Relaxed surfaces of MgV3O8 (P21/c)

Miller indices refer to the conventional cell with roughly a = 7.8 Å, b = 8.7 Å, c = 10.6 Å, beta = 119.9°. A slab's termination, or an adsorbate's site, needn't be the most stable one. Unless it was free, the lattice is the bulk crystal's, which may come from another functional.

A (100) slab with OH added as an adsorbate (1 H, 8 Mg, 65 O and 24 V atoms, net moment 7 μB), relaxed in r2SCAN+U with the first 28 atoms held:
98
Lattice="8.5465 0 0 0 10.3536 0 0 0 26.5771" pbc="T T F"
O 2.997 1.885 6.077
O 1.272 7.062 6.079
O 8.48 4.515 6.41
O 5.696 4.602 6.443
O 4.336 9.692 6.412
O 7.118 9.779 6.443
O 5.733 1.914 6.526
O 2.957 4.708 6.497
O 7.082 7.091 6.52
O 1.311 9.886 6.497
O 8.494 1.955 6.717
O 4.32 7.132 6.715
V 4.267 1.091 6.767
Mg 1.598 3.235 6.776
V 0 6.268 6.765
Mg 2.671 8.413 6.776
V 8.475 0.219 7.043
V 7.018 3.29 7.017
V 4.34 5.396 7.043
V 5.797 8.466 7.017
O 3.911 1.148 8.474
O 0.349 6.324 8.473
O 6.97 3.438 8.622
O 5.848 8.611 8.621
O 1.673 3.337 8.838
O 4.341 5.131 8.816
O 2.598 8.516 8.837
O 8.473 10.304 8.816
V 4.163 1.119 10.224
V 0.091 6.289 10.213
V 0.019 0.25 10.52
V 1.531 3.302 10.459
V 4.24 5.426 10.518
O 7.224 7.056 10.527
V 2.726 8.489 10.463
O 5.576 1.881 10.553
O 0.042 1.984 10.713
Mg 6.961 3.322 10.725
O 0.051 4.602 10.708
O 4.216 7.158 10.714
Mg 5.848 8.505 10.72
O 4.215 9.787 10.706
O 1.4 7.139 10.837
O 2.848 1.952 10.865
O 2.83 4.665 11.141
O 1.437 9.861 11.144
O 5.574 4.745 11.258
O 7.228 9.931 11.256
O 1.285 3.158 12.841
O 2.964 8.372 12.789
O 7.098 3.234 12.905
O 5.709 8.429 12.888
O 7.156 5.971 13.218
Mg 2.709 4.563 13.311
O 8.514 8.465 13.311
O 8.489 0.741 13.364
O 4.335 3.322 13.407
O 4.313 5.945 13.371
Mg 1.601 9.797 13.355
O 5.68 0.787 13.461
V 8.492 2.473 13.548
O 1.337 6.019 13.452
V 4.297 7.686 13.522
V 5.8 4.607 13.585
V 7 9.77 13.617
O 2.949 0.883 13.746
V 8.488 6.796 13.814
V 4.36 1.671 14.096
O 5.989 4.592 15.203
O 4.214 8.046 15.214
O 6.945 9.573 15.232
O 0.003 2.747 15.274
O 2.542 4.429 15.437
O 1.518 9.472 15.427
O 8.341 6.7 15.596
O 4.536 1.857 15.785
V 8.54 2.419 17.011
V 2.663 4.529 17.037
V 4.198 7.665 16.963
V 1.515 9.677 17.023
Mg 5.81 4.63 17.206
O 4.146 5.937 17.164
Mg 6.974 9.645 17.244
O 0.015 0.695 17.307
V 0.037 6.718 17.296
O 2.748 0.687 17.442
O 7.144 3.077 17.56
O 1.381 3.274 17.588
O 4.038 3.573 17.582
O 1.533 5.89 17.632
O 5.619 8.185 17.587
O 2.838 8.413 17.635
V 4.222 1.511 17.651
O 0.062 8.444 17.695
O 5.506 0.509 17.758
O 7.301 5.897 17.915
O 4.172 1.909 19.414
H 3.611 2.657 19.645

A (100) slab with OH added as an adsorbate (1 H, 8 Mg, 65 O and 24 V atoms, net moment 7 μB), relaxed in r2SCAN+U with the first 28 atoms held:
98
Lattice="8.5465 0 0 0 10.3536 0 0 0 26.5771" pbc="T T F"
O 2.997 1.885 6.077
O 1.272 7.062 6.079
O 8.48 4.515 6.41
O 5.696 4.602 6.443
O 4.336 9.692 6.412
O 7.118 9.779 6.443
O 5.733 1.914 6.526
O 2.957 4.708 6.497
O 7.082 7.091 6.52
O 1.311 9.886 6.497
O 8.494 1.955 6.717
O 4.32 7.132 6.715
V 4.267 1.091 6.767
Mg 1.598 3.235 6.776
V 0 6.268 6.765
Mg 2.671 8.413 6.776
V 8.475 0.219 7.043
V 7.018 3.29 7.017
V 4.34 5.396 7.043
V 5.797 8.466 7.017
O 3.911 1.148 8.474
O 0.349 6.324 8.473
O 6.97 3.438 8.622
O 5.848 8.611 8.621
O 1.673 3.337 8.838
O 4.341 5.131 8.816
O 2.598 8.516 8.837
O 8.473 10.304 8.816
V 4.165 1.115 10.223
V 0.094 6.29 10.214
V 0.014 0.25 10.519
V 1.533 3.306 10.461
V 4.245 5.424 10.52
O 7.23 7.06 10.536
V 2.731 8.483 10.46
O 5.576 1.879 10.553
O 0.041 1.983 10.714
Mg 6.961 3.321 10.731
O 0.048 4.604 10.707
O 4.22 7.159 10.718
Mg 5.847 8.502 10.727
O 4.212 9.782 10.711
O 1.407 7.133 10.842
O 2.851 1.953 10.854
O 2.834 4.669 11.143
O 1.431 9.849 11.141
O 5.575 4.739 11.258
O 7.224 9.932 11.254
O 1.297 3.172 12.809
O 2.965 8.353 12.817
O 7.106 3.237 12.928
O 5.704 8.429 12.918
O 7.142 5.965 13.232
Mg 2.707 4.582 13.331
O 8.483 8.475 13.33
Mg 1.572 9.782 13.305
O 5.661 0.783 13.413
O 8.48 0.752 13.37
O 4.328 3.317 13.423
O 4.326 5.941 13.367
V 8.517 2.487 13.547
O 1.317 6.028 13.478
V 4.3 7.673 13.543
O 2.919 0.871 13.609
V 5.805 4.597 13.616
V 6.987 9.789 13.638
V 8.465 6.801 13.839
V 4.318 1.638 14.034
O 6.003 4.586 15.233
O 0.104 2.789 15.26
O 4.214 7.987 15.259
O 6.911 9.654 15.261
O 2.685 4.544 15.442
O 1.489 9.493 15.393
O 8.291 6.739 15.608
O 4.415 1.692 15.737
V 0.162 2.472 17.007
V 2.801 4.627 17.043
V 4.175 7.708 17.01
V 1.547 9.743 16.982
O 2.711 0.583 17.223
O 0.083 0.714 17.306
Mg 5.953 4.667 17.259
O 4.255 6.001 17.326
V 0.03 6.789 17.315
Mg 6.962 9.814 17.272
V 4.24 1.698 17.64
O 1.596 3.163 17.595
O 7.399 3.232 17.616
O 4.328 3.5 17.597
O 1.446 5.895 17.636
O 2.7 8.383 17.567
O 5.487 8.467 17.628
O 0.075 8.551 17.671
O 5.667 0.954 17.877
O 7.253 6.057 17.969
O 3.628 1.607 19.33
H 2.703 1.863 19.445

A (100) slab with OH added as an adsorbate (1 H, 8 Mg, 65 O and 24 V atoms, net moment 7 μB), relaxed in r2SCAN+U with the first 28 atoms held:
98
Lattice="8.5465 0 0 0 10.3536 0 0 0 26.5771" pbc="T T F"
O 2.997 1.885 6.077
O 1.272 7.062 6.079
O 8.48 4.515 6.41
O 5.696 4.602 6.443
O 4.336 9.692 6.412
O 7.118 9.779 6.443
O 5.733 1.914 6.526
O 2.957 4.708 6.497
O 7.082 7.091 6.52
O 1.311 9.886 6.497
O 8.494 1.955 6.717
O 4.32 7.132 6.715
V 4.267 1.091 6.767
Mg 1.598 3.235 6.776
V 0 6.268 6.765
Mg 2.671 8.413 6.776
V 8.475 0.219 7.043
V 7.018 3.29 7.017
V 4.34 5.396 7.043
V 5.797 8.466 7.017
O 3.911 1.148 8.474
O 0.349 6.324 8.473
O 6.97 3.438 8.622
O 5.848 8.611 8.621
O 1.673 3.337 8.838
O 4.341 5.131 8.816
O 2.598 8.516 8.837
O 8.473 10.304 8.816
V 4.17 1.114 10.223
V 0.105 6.287 10.215
V 0.03 0.247 10.522
O 5.583 1.878 10.547
V 1.537 3.302 10.461
V 4.241 5.425 10.516
V 2.738 8.484 10.461
O 7.25 7.065 10.555
O 0.045 1.985 10.725
Mg 6.967 3.318 10.718
O 0.055 4.603 10.717
O 4.23 7.159 10.72
Mg 5.854 8.501 10.728
O 4.22 9.782 10.709
O 1.425 7.121 10.838
O 2.857 1.954 10.86
O 1.443 9.847 11.147
O 2.837 4.66 11.162
O 5.585 4.741 11.213
O 7.243 9.921 11.249
O 1.294 3.169 12.838
O 2.971 8.339 12.817
O 5.718 8.417 12.916
O 7.074 3.277 12.952
O 7.031 5.911 13.213
O 5.701 0.761 13.345
Mg 2.706 4.587 13.335
O 8.49 8.441 13.306
O 8.5 0.753 13.368
O 4.439 3.386 13.385
O 4.362 5.911 13.38
Mg 1.61 9.785 13.368
O 1.245 6 13.465
V 4.312 7.671 13.549
V 8.516 2.478 13.567
V 5.818 4.582 13.605
V 6.997 9.79 13.629
O 2.944 0.884 13.665
V 8.411 6.792 13.822
V 4.381 1.634 14.034
O 6.019 4.542 15.203
O 4.229 7.987 15.235
O 6.93 9.648 15.245
O 0.068 2.779 15.252
O 2.661 4.463 15.385
O 1.511 9.446 15.401
O 8.197 6.748 15.548
O 4.585 1.715 15.657
V 0.106 2.451 17.032
V 2.77 4.577 16.997
V 4.216 7.669 17.015
V 1.527 9.695 16.997
O 0.07 0.714 17.318
O 2.785 0.701 17.328
Mg 5.866 4.586 17.31
O 4.235 5.933 17.269
V 8.538 6.76 17.284
Mg 6.961 9.784 17.283
O 1.446 5.933 17.527
O 7.287 3.149 17.599
O 1.479 3.225 17.628
O 4.21 3.435 17.574
O 5.595 8.322 17.602
O 2.845 8.417 17.637
O 0.053 8.492 17.674
V 4.167 1.596 17.811
O 5.588 0.771 17.864
O 7.256 5.957 17.938
O 3.843 1.696 19.569
H 2.996 2.108 19.782

A (100) slab with OH added as an adsorbate (1 H, 8 Mg, 65 O and 24 V atoms, net moment 7 μB), relaxed in r2SCAN+U with the first 28 atoms held:
98
Lattice="8.5465 0 0 0 10.3536 0 0 0 26.5771" pbc="T T F"
O 2.997 1.885 6.077
O 1.272 7.062 6.079
O 8.48 4.515 6.41
O 5.696 4.602 6.443
O 4.336 9.692 6.412
O 7.118 9.779 6.443
O 5.733 1.914 6.526
O 2.957 4.708 6.497
O 7.082 7.091 6.52
O 1.311 9.886 6.497
O 8.494 1.955 6.717
O 4.32 7.132 6.715
V 4.267 1.091 6.767
Mg 1.598 3.235 6.776
V 0 6.268 6.765
Mg 2.671 8.413 6.776
V 8.475 0.219 7.043
V 7.018 3.29 7.017
V 4.34 5.396 7.043
V 5.797 8.466 7.017
O 3.911 1.148 8.474
O 0.349 6.324 8.473
O 6.97 3.438 8.622
O 5.848 8.611 8.621
O 1.673 3.337 8.838
O 4.341 5.131 8.816
O 2.598 8.516 8.837
O 8.473 10.304 8.816
V 4.157 1.115 10.223
V 0.092 6.287 10.214
V 0.022 0.246 10.517
V 1.526 3.303 10.461
V 4.233 5.425 10.521
O 7.226 7.054 10.532
V 2.727 8.484 10.462
O 5.562 1.885 10.566
O 0.035 1.981 10.722
Mg 6.956 3.32 10.732
O 0.044 4.601 10.709
O 4.219 7.162 10.723
Mg 5.847 8.497 10.716
O 4.212 9.783 10.718
O 1.403 7.135 10.842
O 2.839 1.945 10.856
O 2.821 4.668 11.143
O 1.43 9.844 11.158
O 7.222 9.924 11.219
O 5.563 4.737 11.251
O 1.277 3.161 12.829
O 2.972 8.363 12.826
O 7.079 3.218 12.937
O 5.748 8.443 12.94
O 7.126 5.95 13.2
O 5.769 0.702 13.317
Mg 2.673 4.59 13.35
O 8.407 8.51 13.318
O 8.442 0.713 13.387
O 4.315 3.324 13.39
O 4.305 5.95 13.361
Mg 1.568 9.772 13.362
O 1.291 6.06 13.479
O 2.962 0.838 13.641
V 8.493 2.478 13.561
V 5.782 4.604 13.616
V 4.298 7.674 13.557
V 6.942 9.813 13.609
V 8.423 6.81 13.831
V 4.353 1.654 14.006
O 0.042 2.787 15.248
O 5.957 4.595 15.229
O 4.205 7.984 15.241
O 6.851 9.659 15.213
O 2.606 4.497 15.416
O 1.477 9.476 15.402
O 4.571 1.701 15.614
O 8.193 6.759 15.567
V 0.059 2.471 17.027
V 2.714 4.597 17.024
V 4.173 7.677 17.026
V 1.48 9.718 16.999
O 0.016 0.728 17.303
O 2.743 0.733 17.347
Mg 5.825 4.602 17.277
O 4.184 5.95 17.309
V 8.498 6.775 17.297
Mg 6.917 9.803 17.311
O 1.43 3.236 17.641
O 7.242 3.164 17.598
O 4.165 3.43 17.579
O 1.4 5.944 17.574
O 5.55 8.345 17.605
O 2.799 8.435 17.629
O 0.006 8.521 17.674
O 5.546 0.803 17.87
V 4.116 1.617 17.864
O 7.208 5.978 17.943
O 3.816 1.686 19.623
H 2.957 2.056 19.861

A (100) slab with OH added as an adsorbate (1 H, 8 Mg, 65 O and 24 V atoms, net moment 7 μB), relaxed in r2SCAN+U with the first 28 atoms held:
98
Lattice="8.5465 0 0 0 10.3536 0 0 0 26.5771" pbc="T T F"
O 2.997 1.885 6.077
O 1.272 7.062 6.079
O 8.48 4.515 6.41
O 5.696 4.602 6.443
O 4.336 9.692 6.412
O 7.118 9.779 6.443
O 5.733 1.914 6.526
O 2.957 4.708 6.497
O 7.082 7.091 6.52
O 1.311 9.886 6.497
O 8.494 1.955 6.717
O 4.32 7.132 6.715
V 4.267 1.091 6.767
Mg 1.598 3.235 6.776
V 0 6.268 6.765
Mg 2.671 8.413 6.776
V 8.475 0.219 7.043
V 7.018 3.29 7.017
V 4.34 5.396 7.043
V 5.797 8.466 7.017
O 3.911 1.148 8.474
O 0.349 6.324 8.473
O 6.97 3.438 8.622
O 5.848 8.611 8.621
O 1.673 3.337 8.838
O 4.341 5.131 8.816
O 2.598 8.516 8.837
O 8.473 10.304 8.816
V 4.167 1.116 10.222
V 0.094 6.291 10.214
V 0.016 0.25 10.519
V 1.534 3.307 10.461
V 4.247 5.425 10.52
O 7.231 7.061 10.536
V 2.732 8.484 10.459
O 5.579 1.879 10.553
O 0.043 1.983 10.713
Mg 6.963 3.321 10.731
O 0.05 4.605 10.707
O 4.222 7.16 10.717
Mg 5.849 8.504 10.727
O 4.214 9.783 10.711
O 1.408 7.134 10.841
O 2.854 1.955 10.852
O 2.835 4.671 11.142
O 1.432 9.85 11.141
O 5.578 4.74 11.258
O 7.226 9.934 11.259
O 1.302 3.172 12.807
O 2.966 8.352 12.816
O 7.112 3.241 12.931
O 5.705 8.434 12.916
O 7.143 5.97 13.235
Mg 2.711 4.585 13.329
O 8.489 8.476 13.327
Mg 1.575 9.783 13.306
O 5.669 0.79 13.421
O 8.486 0.756 13.375
O 4.331 3.32 13.416
O 4.329 5.944 13.367
V 8.523 2.491 13.55
O 1.319 6.027 13.472
V 4.302 7.676 13.543
O 2.926 0.869 13.6
V 5.809 4.6 13.615
V 6.993 9.79 13.633
V 8.47 6.802 13.838
V 4.32 1.643 14.028
O 6.003 4.586 15.233
O 0.118 2.796 15.261
O 4.217 7.993 15.259
O 6.916 9.651 15.256
O 2.689 4.548 15.441
O 1.492 9.492 15.392
O 8.3 6.74 15.607
O 4.399 1.709 15.734
V 0.174 2.475 17.007
V 2.808 4.629 17.042
V 4.179 7.713 17.009
V 1.549 9.746 16.981
O 2.711 0.585 17.218
O 0.082 0.716 17.298
Mg 5.961 4.673 17.258
O 4.261 6.008 17.322
V 0.037 6.792 17.315
Mg 6.964 9.817 17.268
V 4.238 1.706 17.632
O 1.608 3.163 17.6
O 7.409 3.235 17.61
O 4.336 3.508 17.597
O 1.453 5.899 17.637
O 2.704 8.389 17.568
O 5.492 8.472 17.627
O 0.077 8.555 17.673
O 5.659 0.953 17.873
O 7.261 6.06 17.97
O 3.614 1.635 19.318
H 2.711 1.96 19.427

A (100) slab (8 Mg, 64 O and 24 V atoms, net moment 8 μB), relaxed in r2SCAN+U with the first 28 atoms held:
96
Lattice="8.5465 0 0 0 10.3536 0 0 0 26.5771" pbc="T T F"
O 2.997 1.885 6.077
O 1.272 7.062 6.079
O 8.48 4.515 6.41
O 5.696 4.602 6.443
O 4.336 9.692 6.412
O 7.118 9.779 6.443
O 5.733 1.914 6.526
O 2.957 4.708 6.497
O 7.082 7.091 6.52
O 1.311 9.886 6.497
O 8.494 1.955 6.717
O 4.32 7.132 6.715
V 4.267 1.091 6.767
Mg 1.598 3.235 6.776
V 0 6.268 6.765
Mg 2.671 8.413 6.776
V 8.475 0.219 7.043
V 7.018 3.29 7.017
V 4.34 5.396 7.043
V 5.797 8.466 7.017
O 3.911 1.148 8.474
O 0.349 6.324 8.473
O 6.97 3.438 8.622
O 5.848 8.611 8.621
O 1.673 3.337 8.838
O 4.341 5.131 8.816
O 2.598 8.516 8.837
O 8.473 10.304 8.816
V 4.171 1.115 10.218
V 0.096 6.29 10.215
V 0.025 0.248 10.519
O 5.583 1.881 10.538
V 1.536 3.306 10.461
V 4.244 5.425 10.52
O 7.231 7.055 10.541
V 2.733 8.485 10.46
O 0.045 1.983 10.72
Mg 6.965 3.324 10.731
O 0.053 4.604 10.71
O 4.22 7.16 10.719
Mg 5.85 8.5 10.727
O 4.218 9.781 10.707
O 1.406 7.137 10.847
O 2.86 1.958 10.853
O 2.833 4.669 11.145
O 1.442 9.854 11.143
O 5.578 4.746 11.253
O 7.244 9.912 11.254
O 1.298 3.174 12.83
O 2.966 8.358 12.821
O 7.102 3.247 12.931
O 5.714 8.417 12.925
O 5.693 0.768 13.266
Mg 2.706 4.578 13.345
O 7.146 5.969 13.253
Mg 1.586 9.797 13.329
O 8.492 0.756 13.374
O 4.337 3.323 13.388
O 4.321 5.941 13.368
O 8.514 8.49 13.376
O 1.324 6.028 13.501
V 4.3 7.673 13.544
O 2.959 0.864 13.564
V 8.509 2.491 13.555
V 5.804 4.608 13.627
V 7.005 9.785 13.627
V 4.378 1.625 13.917
V 8.473 6.803 13.859
O 0.05 2.788 15.266
O 5.949 4.59 15.251
O 4.197 7.982 15.26
O 6.88 9.703 15.252
O 2.661 4.499 15.459
O 1.591 9.698 15.481
O 4.611 1.63 15.621
O 8.291 6.761 15.618
V 0.055 2.489 17.022
V 4.155 7.691 17.008
V 2.73 4.617 17.065
V 1.565 9.83 17.085
O 0.048 0.736 17.336
Mg 5.861 4.675 17.295
O 4.202 5.983 17.329
V 0.005 6.814 17.334
Mg 6.932 9.812 17.294
V 4.317 1.673 17.408
O 2.705 0.671 17.538
O 1.443 3.235 17.605
O 7.239 3.197 17.596
O 2.714 8.434 17.583
O 5.506 8.383 17.605
O 4.189 3.461 17.693
O 1.43 5.944 17.654
O 0.07 8.575 17.688
O 5.571 0.781 18.013
O 7.232 6.052 17.967

A (100) slab with O added as an adsorbate (8 Mg, 65 O and 24 V atoms, net moment 8 μB), relaxed in r2SCAN+U with the first 28 atoms held:
97
Lattice="8.5465 0 0 0 10.3536 0 0 0 26.5771" pbc="T T F"
O 2.997 1.885 6.077
O 1.272 7.062 6.079
O 8.48 4.515 6.41
O 5.696 4.602 6.443
O 4.336 9.692 6.412
O 7.118 9.779 6.443
O 5.733 1.914 6.526
O 2.957 4.708 6.497
O 7.082 7.091 6.52
O 1.311 9.886 6.497
O 8.494 1.955 6.717
O 4.32 7.132 6.715
V 4.267 1.091 6.767
Mg 1.598 3.235 6.776
V 0 6.268 6.765
Mg 2.671 8.413 6.776
V 8.475 0.219 7.043
V 7.018 3.29 7.017
V 4.34 5.396 7.043
V 5.797 8.466 7.017
O 3.911 1.148 8.474
O 0.349 6.324 8.473
O 6.97 3.438 8.622
O 5.848 8.611 8.621
O 1.673 3.337 8.838
O 4.341 5.131 8.816
O 2.598 8.516 8.837
O 8.473 10.304 8.816
V 4.165 1.118 10.222
V 0.092 6.288 10.213
V 0.022 0.248 10.521
O 5.578 1.881 10.547
V 1.532 3.302 10.459
V 4.241 5.426 10.519
O 7.224 7.053 10.53
V 2.728 8.489 10.463
O 0.042 1.983 10.715
Mg 6.961 3.324 10.725
O 0.051 4.601 10.708
O 4.216 7.158 10.715
Mg 5.848 8.501 10.72
O 4.216 9.786 10.705
O 1.4 7.14 10.838
O 2.852 1.952 10.866
O 2.83 4.664 11.141
O 1.439 9.861 11.143
O 5.574 4.745 11.257
O 7.232 9.921 11.255
O 1.289 3.16 12.836
O 2.964 8.374 12.79
O 7.096 3.239 12.905
O 5.712 8.423 12.89
O 7.152 5.974 13.226
O 8.493 0.738 13.348
Mg 2.704 4.566 13.314
O 8.52 8.471 13.333
O 5.683 0.785 13.391
O 4.333 3.321 13.411
O 4.311 5.941 13.366
O 1.333 6.023 13.448
Mg 1.604 9.797 13.368
V 8.492 2.47 13.535
V 4.297 7.683 13.52
V 5.801 4.613 13.595
V 7.004 9.768 13.605
O 2.964 0.881 13.73
V 8.487 6.796 13.825
V 4.382 1.66 14.056
O 5.973 4.601 15.215
O 4.203 8.032 15.211
O 6.926 9.609 15.224
O 8.54 2.727 15.26
O 2.502 4.457 15.435
O 1.548 9.543 15.463
O 8.341 6.71 15.602
O 4.621 1.804 15.755
V 8.506 2.417 17.002
V 2.621 4.533 17.038
V 4.203 7.656 16.964
V 1.531 9.716 17.064
Mg 5.782 4.631 17.231
O 4.118 5.931 17.181
Mg 6.988 9.626 17.244
O 8.543 0.7 17.323
V 0.029 6.726 17.309
O 7.094 3.057 17.523
O 3.991 3.554 17.524
O 5.657 8.129 17.543
O 2.724 0.757 17.555
V 4.262 1.499 17.569
O 1.326 3.306 17.57
O 1.525 5.919 17.646
O 2.88 8.46 17.646
O 0.077 8.455 17.704
O 5.449 0.381 17.798
O 7.3 5.887 17.92
O 4.564 2.164 19.186

A (100) slab with O added as an adsorbate (8 Mg, 65 O and 24 V atoms, net moment 8 μB), relaxed in r2SCAN+U with the first 28 atoms held:
97
Lattice="8.5465 0 0 0 10.3536 0 0 0 26.5771" pbc="T T F"
O 2.997 1.885 6.077
O 1.272 7.062 6.079
O 8.48 4.515 6.41
O 5.696 4.602 6.443
O 4.336 9.692 6.412
O 7.118 9.779 6.443
O 5.733 1.914 6.526
O 2.957 4.708 6.497
O 7.082 7.091 6.52
O 1.311 9.886 6.497
O 8.494 1.955 6.717
O 4.32 7.132 6.715
V 4.267 1.091 6.767
Mg 1.598 3.235 6.776
V 0 6.268 6.765
Mg 2.671 8.413 6.776
V 8.475 0.219 7.043
V 7.018 3.29 7.017
V 4.34 5.396 7.043
V 5.797 8.466 7.017
O 3.911 1.148 8.474
O 0.349 6.324 8.473
O 6.97 3.438 8.622
O 5.848 8.611 8.621
O 1.673 3.337 8.838
O 4.341 5.131 8.816
O 2.598 8.516 8.837
O 8.473 10.304 8.816
V 4.171 1.117 10.22
V 0.094 6.291 10.214
V 0.023 0.251 10.519
O 5.587 1.878 10.535
V 1.536 3.306 10.462
V 4.242 5.426 10.519
O 7.226 7.056 10.531
V 2.731 8.486 10.461
O 0.044 1.983 10.71
Mg 6.963 3.324 10.729
O 0.051 4.605 10.706
O 4.219 7.16 10.712
Mg 5.846 8.499 10.723
O 4.217 9.784 10.707
O 1.402 7.14 10.846
O 2.862 1.959 10.862
O 2.829 4.673 11.143
O 1.442 9.861 11.141
O 5.572 4.739 11.255
O 7.236 9.918 11.256
O 1.298 3.179 12.814
O 2.968 8.367 12.811
O 7.099 3.248 12.921
O 5.71 8.42 12.908
O 7.142 5.967 13.214
O 5.673 0.783 13.285
Mg 2.699 4.586 13.333
O 8.504 8.486 13.331
Mg 1.59 9.794 13.335
O 8.497 0.761 13.353
O 4.333 3.312 13.415
O 4.317 5.943 13.357
V 8.51 2.496 13.545
O 1.315 6.037 13.503
V 4.298 7.677 13.543
V 5.805 4.615 13.611
V 7.007 9.788 13.583
O 2.964 0.875 13.663
V 8.457 6.809 13.835
V 4.387 1.636 13.984
O 0.049 2.8 15.249
O 5.956 4.613 15.234
O 4.205 7.992 15.249
O 6.903 9.693 15.207
O 2.638 4.516 15.43
O 1.558 9.587 15.43
O 8.222 6.768 15.593
O 4.685 1.651 15.698
V 0.031 2.517 17.014
V 2.695 4.665 17.032
V 4.211 7.717 17.015
V 1.52 9.792 17.023
Mg 7.045 9.716 17.217
O 0.055 0.767 17.313
Mg 5.857 4.704 17.27
O 4.195 5.982 17.323
V 8.538 6.807 17.299
O 2.739 0.906 17.433
V 4.203 1.712 17.454
O 7.185 3.193 17.56
O 1.367 3.347 17.611
O 4.129 3.46 17.645
O 1.466 6.026 17.589
O 5.62 8.34 17.568
O 2.887 8.556 17.64
O 0.092 8.551 17.674
O 5.763 0.792 17.79
O 7.263 6.015 17.983
O 5.022 1.121 18.965

A (100) slab with O added as an adsorbate (8 Mg, 65 O and 24 V atoms, net moment 6 μB), relaxed in r2SCAN+U with the first 28 atoms held:
97
Lattice="8.5465 0 0 0 10.3536 0 0 0 26.5771" pbc="T T F"
O 2.997 1.885 6.077
O 1.272 7.062 6.079
O 8.48 4.515 6.41
O 5.696 4.602 6.443
O 4.336 9.692 6.412
O 7.118 9.779 6.443
O 5.733 1.914 6.526
O 2.957 4.708 6.497
O 7.082 7.091 6.52
O 1.311 9.886 6.497
O 8.494 1.955 6.717
O 4.32 7.132 6.715
V 4.267 1.091 6.767
Mg 1.598 3.235 6.776
V 0 6.268 6.765
Mg 2.671 8.413 6.776
V 8.475 0.219 7.043
V 7.018 3.29 7.017
V 4.34 5.396 7.043
V 5.797 8.466 7.017
O 3.911 1.148 8.474
O 0.349 6.324 8.473
O 6.97 3.438 8.622
O 5.848 8.611 8.621
O 1.673 3.337 8.838
O 4.341 5.131 8.816
O 2.598 8.516 8.837
O 8.473 10.304 8.816
V 4.167 1.113 10.224
V 0.107 6.286 10.216
V 0.035 0.245 10.523
V 1.536 3.299 10.459
V 4.244 5.422 10.517
V 2.739 8.484 10.461
O 5.576 1.88 10.558
O 7.254 7.064 10.563
O 0.047 1.988 10.738
Mg 6.966 3.319 10.719
O 0.057 4.602 10.722
O 4.232 7.154 10.724
Mg 5.86 8.502 10.729
O 4.222 9.778 10.706
O 2.849 1.952 10.848
O 1.428 7.116 10.837
O 1.443 9.84 11.142
O 2.841 4.652 11.167
O 5.592 4.752 11.218
O 7.252 9.916 11.252
O 2.97 8.324 12.813
O 1.292 3.159 12.875
O 7.07 3.283 12.944
O 5.722 8.42 12.91
Mg 2.716 4.579 13.327
O 7.039 5.92 13.263
O 8.512 8.422 13.323
O 8.503 0.743 13.382
O 5.745 0.759 13.391
O 4.436 3.398 13.383
O 4.364 5.906 13.4
Mg 1.618 9.774 13.396
O 2.961 0.857 13.534
O 1.264 5.98 13.45
V 4.318 7.673 13.542
V 8.5 2.466 13.567
V 5.81 4.574 13.615
V 7.005 9.775 13.657
V 8.44 6.779 13.836
V 4.365 1.618 14.005
O 6.008 4.519 15.217
O 4.238 8 15.224
O 0.014 2.774 15.262
O 6.952 9.589 15.268
O 2.643 4.457 15.449
O 1.55 9.53 15.438
O 4.435 1.69 15.617
O 8.317 6.73 15.581
V 0.046 2.441 17.024
V 4.212 7.654 16.995
V 2.737 4.516 17.06
V 1.543 9.722 17.054
O 4.207 5.912 17.23
O 0.005 0.736 17.295
Mg 5.841 4.605 17.299
V 0.062 6.756 17.309
Mg 6.901 9.789 17.312
O 2.682 0.644 17.614
O 7.246 3.152 17.603
O 1.478 3.26 17.557
O 4.102 3.501 17.591
O 1.547 5.879 17.584
O 5.589 8.275 17.614
O 2.828 8.367 17.607
O 0.057 8.465 17.704
O 5.579 0.739 17.89
O 7.312 5.948 17.908
V 4.131 1.566 18.09
O 3.968 1.778 19.652
